Relaxed point defects in Ag2ZrSiO5 (Pnma)

Each is one defect in a periodic cell, named by the atoms that it adds and removes. Nearby atoms may have rearranged, and its site needn't be the most stable one. Unless it was free, the lattice is the bulk crystal's, which may come from another functional.

N in place of one O atom (Ag16NO39Si8Zr8, charge -1), loosely relaxed in r2SCAN:
72
Lattice="5.5368 -6.9264 0 -5.5368 -6.9264 0 0 0 -11.9796" pbc="T T T"
O -3.052 -5.177 -11.736
O 2.495 -5.131 -11.72
O 0.478 -8.528 -11.471
O 0.455 -1.629 -11.506
Si -1.493 -5.202 -11.206
Si 4.053 -5.227 -11.19
Zr -1.319 -8.665 -10.383
Zr -1.338 -1.732 -10.379
O -1.147 -10.791 -10.35
O -1.306 -6.532 -10.272
O -1.195 -3.863 -10.317
Ag 1.32 -10.705 -10.196
Ag -4.211 -6.619 -10.168
Ag 1.315 -6.609 -10.151
O 4.181 -6.531 -10.21
Ag 1.313 -3.771 -10.179
O -3.061 -8.718 -9.35
O 2.477 -8.743 -9.332
O -0.304 -8.683 -8.62
O -0.306 -1.761 -8.623
Ag -1.451 -10.687 -7.809
Ag -1.468 -6.602 -7.835
Ag 4.072 -6.603 -7.803
Ag -1.457 -3.773 -7.813
O 1.541 -10.813 -7.671
O 1.493 -6.56 -7.715
O -4.069 -6.543 -7.732
O 1.551 -3.875 -7.667
Zr -4.114 -8.666 -7.612
Zr 1.441 -8.7 -7.601
Si 1.274 -12.152 -6.779
Si 1.275 -5.227 -6.794
O -2.316 -8.575 -6.499
O 3.208 -8.636 -6.45
O -0.284 -5.209 -6.265
O -0.287 -12.132 -6.248
O 0.287 -1.711 -5.756
O 0.293 -8.78 -5.75
O -3.184 -5.295 -5.575
O 2.332 -5.276 -5.564
Si -1.282 -8.668 -5.254
Si -1.277 -1.735 -5.212
O -1.623 -10.02 -4.412
Zr -1.459 -5.187 -4.393
Zr 4.115 -5.205 -4.374
O -1.442 -7.34 -4.327
O 4.007 -7.342 -4.286
O -1.477 -3.092 -4.342
Ag 1.465 -7.099 -4.18
Ag 1.457 -3.165 -4.171
Ag -4.049 -7.275 -4.149
Ag 1.139 -9.753 -3.849
O 0.303 -12.221 -3.392
O 0.307 -5.16 -3.36
O -2.445 -5.253 -2.653
O 3.096 -5.087 -2.626
Ag -1.263 -7.261 -1.854
Ag -1.427 -3.162 -1.857
Ag -1.136 -10.077 -1.753
Ag 4.258 -7.259 -1.85
N 1.186 -9.986 -1.7
O -4.218 -7.332 -1.725
Zr 1.337 -12.075 -1.633
O 1.337 -7.229 -1.621
Zr 1.345 -5.149 -1.603
O 1.177 -3.05 -1.638
Si -4.038 -8.634 -0.777
Si 1.502 -8.614 -0.769
O -0.444 -5.242 -0.459
O -0.424 -12.324 -0.423
O -2.477 -8.69 -0.238
O 3.073 -8.638 -0.217

N in place of one O atom (Ag16NO39Si8Zr8, charge +1, atomic moments summing to 1.6 μB), loosely relaxed in r2SCAN:
72
Lattice="5.5368 -6.9264 0 -5.5368 -6.9264 0 0 0 -11.9796" pbc="T T T"
O 2.515 -5.197 -11.773
O -2.993 -5.195 -11.609
O 0.491 -8.63 -11.535
O 0.491 -1.73 -11.536
Si -1.402 -5.201 -11.152
Si 4.065 -5.202 -11.208
Zr -1.303 -8.663 -10.387
Zr -1.302 -1.734 -10.385
O -1.223 -10.789 -10.314
O -1.168 -6.543 -10.264
O 4.295 -6.533 -10.297
O -1.151 -3.853 -10.278
Ag 1.368 -6.62 -10.172
Ag 1.37 -3.767 -10.18
Ag 1.308 -10.695 -10.107
Ag -4.227 -6.62 -10.1
O 2.49 -8.7 -9.346
O -3.048 -8.636 -9.346
O -0.293 -8.723 -8.633
O -0.294 -1.694 -8.631
Ag -1.507 -6.628 -7.851
Ag 4.038 -6.611 -7.852
Ag -1.5 -10.703 -7.847
Ag -1.505 -3.759 -7.848
O 1.433 -6.54 -7.721
O 1.466 -3.856 -7.701
O 1.527 -10.788 -7.613
Zr -4.106 -8.659 -7.602
Zr 1.431 -8.663 -7.603
O -4.037 -6.531 -7.633
Si 1.176 -5.201 -6.83
Si 1.231 -12.126 -6.74
O -2.316 -8.643 -6.475
O 3.219 -8.621 -6.471
O -0.38 -5.189 -6.282
O -0.35 -12.117 -6.247
O 0.299 -8.68 -5.707
O 0.299 -1.728 -5.707
O 2.203 -5.225 -5.574
O -3.344 -5.218 -5.417
Si -1.283 -8.647 -5.226
Si -1.283 -1.735 -5.225
Zr 3.909 -5.193 -4.507
Zr -1.414 -5.195 -4.39
O -1.569 -10.003 -4.342
O -1.529 -7.318 -4.31
O 4.003 -7.312 -4.32
O -1.564 -3.07 -4.328
Ag 1.299 -10.26 -4.095
Ag 1.446 -7.37 -4.124
Ag -4.261 -7.046 -4.094
Ag 1.442 -3.011 -4.114
O 0.296 -5.185 -3.364
N 0.277 -12.104 -3.312
O 3.083 -5.187 -2.671
O -2.466 -5.187 -2.624
Ag -1.178 -10.193 -1.874
Ag -1.279 -7.319 -1.882
Ag 4.342 -7.138 -1.864
Ag -1.28 -3.086 -1.877
O 1.325 -10.013 -1.652
O -4.195 -7.305 -1.669
O 1.274 -7.33 -1.736
O 1.256 -3.06 -1.721
Zr 1.33 -5.195 -1.617
Zr -4.046 -5.198 -1.428
Si -3.989 -8.677 -0.787
Si 1.547 -8.634 -0.786
O -0.417 -5.213 -0.46
O -0.389 -12.144 -0.447
O -2.418 -8.713 -0.289
O 3.118 -8.609 -0.288

N in place of one O atom (Ag16NO39Si8Zr8, charge +3), loosely relaxed in r2SCAN:
72
Lattice="5.5368 -6.9264 0 -5.5368 -6.9264 0 0 0 -11.9796" pbc="T T T"
O -2.991 -5.198 -11.659
O 2.533 -5.198 -11.744
O 0.469 -8.629 -11.583
O 0.468 -1.732 -11.585
Si 4.115 -5.2 -11.267
Si -1.39 -5.201 -11.156
O -1.153 -10.783 -10.386
Zr -1.287 -8.65 -10.411
O 4.371 -6.536 -10.369
Zr -1.291 -1.743 -10.411
O -1.162 -6.539 -10.267
O -1.149 -3.855 -10.282
Ag 1.392 -6.638 -10.156
Ag 1.392 -3.744 -10.175
Ag 1.31 -10.663 -10.096
Ag -4.227 -6.649 -10.082
O 2.497 -8.753 -9.323
O -3.04 -8.579 -9.327
O -0.27 -1.634 -8.65
O -0.267 -8.775 -8.649
Ag -1.601 -10.701 -7.989
Ag 3.936 -6.613 -7.99
Ag -1.531 -6.639 -7.875
Ag -1.531 -3.751 -7.878
O 1.362 -6.536 -7.693
O 1.38 -3.86 -7.687
Zr -4.11 -8.683 -7.593
Zr 1.426 -8.642 -7.585
O 1.584 -10.78 -7.279
O -3.969 -6.537 -7.308
Si 1.102 -5.198 -6.806
Si 0.996 -12.125 -6.635
O -2.304 -8.758 -6.469
O 3.236 -8.527 -6.468
O -0.607 -12.118 -6.387
O -0.452 -5.191 -6.24
O 0.313 -8.605 -5.671
O 0.317 -1.783 -5.671
O 2.127 -5.206 -5.525
Si -1.271 -8.694 -5.228
Si -1.27 -1.687 -5.228
N -3.93 -5.218 -4.863
Zr 3.842 -5.193 -4.52
O -1.619 -7.318 -4.361
O -1.622 -3.065 -4.372
O -1.477 -10.028 -4.3
Ag -3.887 -7.359 -4.283
O 4.082 -7.281 -4.292
Zr -1.356 -5.187 -4.306
Ag 1.643 -9.968 -4.243
Ag 1.363 -7.27 -4.087
Ag 1.352 -3.111 -4.061
O 0.612 -12.112 -3.916
O 0.315 -5.187 -3.333
O 3.136 -5.189 -2.652
O -2.42 -5.183 -2.571
Ag -1.243 -10.055 -1.858
Ag 4.296 -7.271 -1.867
O -4.238 -7.286 -1.753
O 1.322 -7.33 -1.751
Ag -1.229 -7.231 -1.762
O 1.278 -10.034 -1.735
Ag -1.229 -3.17 -1.737
O 1.311 -3.064 -1.733
Zr 1.423 -5.2 -1.539
Zr -4.045 -5.199 -1.416
Si 1.532 -8.676 -0.828
Si -4.002 -8.635 -0.827
O -0.41 -12.139 -0.567
O -0.383 -5.212 -0.454
O 3.087 -8.685 -0.282
O -2.447 -8.634 -0.281

N in place of one O atom (Ag16NO39Si8Zr8, atomic moments summing to 0.8 μB), loosely relaxed in r2SCAN:
72
Lattice="5.5368 -6.9264 0 -5.5368 -6.9264 0 0 0 -11.9796" pbc="T T T"
O -3.05 -5.283 -11.739
O 2.483 -5.218 -11.723
O 0.458 -8.888 -11.508
O 0.468 -1.954 -11.498
Si -1.49 -5.157 -11.214
Si 4.045 -5.15 -11.205
Zr -1.325 -8.641 -10.378
O -1.087 -6.522 -10.412
O 4.417 -6.522 -10.398
Zr -1.305 -1.72 -10.371
O -1.356 -10.775 -10.224
Ag 1.33 -10.724 -10.153
O -1.399 -3.855 -10.227
Ag -4.21 -6.609 -10.135
Ag 1.339 -6.616 -10.141
Ag 1.325 -3.795 -10.132
O -3.052 -8.554 -9.332
O 2.486 -8.57 -9.336
O -0.294 -8.574 -8.624
O -0.292 -1.657 -8.623
Ag -1.445 -10.726 -7.83
Ag -1.466 -6.629 -7.815
Ag 4.079 -6.63 -7.794
Ag -1.464 -3.8 -7.83
O 1.433 -10.787 -7.743
O 1.426 -3.855 -7.742
Zr 1.446 -8.663 -7.594
Zr -4.093 -8.644 -7.583
O -3.941 -6.526 -7.579
O 1.599 -6.536 -7.588
Si 1.268 -12.079 -6.752
Si 1.268 -5.162 -6.775
O -2.313 -8.823 -6.459
O 3.222 -8.817 -6.458
O -0.297 -5.218 -6.251
O -0.298 -12.128 -6.231
O 0.295 -8.739 -5.73
O 0.29 -1.687 -5.75
O -3.224 -5.021 -5.521
O 2.308 -5.035 -5.535
Si -1.278 -8.708 -5.217
Si -1.274 -1.764 -5.221
O -1.571 -7.32 -4.416
O 3.915 -7.329 -4.39
Zr -1.445 -5.18 -4.414
Zr 4.077 -5.202 -4.38
O -1.396 -3.075 -4.259
O -1.497 -9.995 -4.224
Ag -4.053 -7.191 -4.217
Ag 1.435 -7.09 -4.219
Ag 1.431 -3.096 -4.139
Ag 1.312 -9.822 -3.963
O 0.27 -12.249 -3.345
O 0.276 -5.233 -3.34
O -2.476 -5.331 -2.647
O 3.051 -5.296 -2.64
Ag -1.302 -7.251 -1.856
Ag 4.221 -7.326 -1.933
Ag -1.135 -10.06 -1.837
N 1.45 -9.987 -1.816
Ag -1.654 -3.239 -1.802
O 1.413 -3.066 -1.748
Zr 1.313 -12.193 -1.6
O -4.436 -7.36 -1.575
Zr 1.321 -5.16 -1.591
O 1.079 -7.248 -1.484
Si -4.028 -8.71 -0.754
Si 1.496 -8.634 -0.747
O -0.451 -11.904 -0.465
O -0.47 -4.925 -0.475
O -2.463 -8.598 -0.244
O 3.068 -8.552 -0.239

N in place of one O atom (Ag16NO39Si8Zr8, charge +2, atomic moments summing to 0.8 μB), loosely relaxed in r2SCAN:
72
Lattice="5.5368 -6.9264 0 -5.5368 -6.9264 0 0 0 -11.9796" pbc="T T T"
O 2.516 -5.195 -11.753
O -3.018 -5.196 -11.696
O 0.463 -8.608 -11.556
O 0.461 -1.744 -11.562
Si 4.096 -5.2 -11.275
Si -1.426 -5.2 -11.172
O -1.166 -10.783 -10.395
Zr -1.306 -8.65 -10.397
O 4.352 -6.535 -10.375
Zr -1.307 -1.743 -10.398
O -1.216 -6.534 -10.27
O -1.196 -3.858 -10.288
Ag 1.369 -6.628 -10.151
Ag 1.371 -3.754 -10.166
Ag 1.305 -10.667 -10.106
Ag -4.231 -6.64 -10.088
O 2.492 -8.731 -9.323
O -3.046 -8.606 -9.326
O -0.269 -8.754 -8.648
O -0.271 -1.655 -8.65
Ag -1.573 -10.694 -7.969
Ag 3.963 -6.617 -7.973
Ag -1.506 -3.752 -7.852
Ag -1.506 -6.637 -7.848
O 1.392 -6.536 -7.697
O 1.412 -3.859 -7.687
Zr -4.108 -8.664 -7.573
Zr 1.429 -8.659 -7.569
O 1.596 -10.788 -7.357
O -3.959 -6.528 -7.388
Si 1.15 -5.199 -6.805
Si 1.048 -12.126 -6.639
O -2.309 -8.748 -6.453
O 3.23 -8.532 -6.456
O -0.566 -12.119 -6.405
O -0.401 -5.193 -6.225
O 0.305 -8.605 -5.707
O 0.305 -1.789 -5.71
O 2.207 -5.208 -5.545
Si -1.264 -8.677 -5.219
Si -1.265 -1.705 -5.222
N -3.851 -5.219 -4.929
Zr 3.944 -5.195 -4.507
O -1.599 -3.071 -4.361
O -1.452 -10.025 -4.302
O -1.583 -7.316 -4.341
O 4.105 -7.29 -4.292
Zr -1.415 -5.19 -4.326
Ag 1.393 -7.158 -4.169
Ag 1.395 -3.233 -4.17
Ag 1.58 -9.836 -4.082
Ag -3.949 -7.48 -4.104
O 0.668 -12.11 -3.931
O 0.277 -5.189 -3.324
O 3.128 -5.19 -2.673
O -2.411 -5.181 -2.549
Ag -1.281 -10.062 -1.861
Ag 4.261 -7.268 -1.87
Ag -1.235 -7.248 -1.789
Ag -1.233 -3.153 -1.77
O 1.247 -10.025 -1.691
O -4.261 -7.293 -1.713
O 1.307 -7.325 -1.737
O 1.293 -3.067 -1.724
Zr 1.395 -5.196 -1.566
Zr -4.074 -5.196 -1.472
Si -4.015 -8.652 -0.808
Si 1.518 -8.657 -0.805
O -0.432 -12.144 -0.578
O -0.389 -5.214 -0.442
O 3.079 -8.682 -0.278
O -2.455 -8.641 -0.278
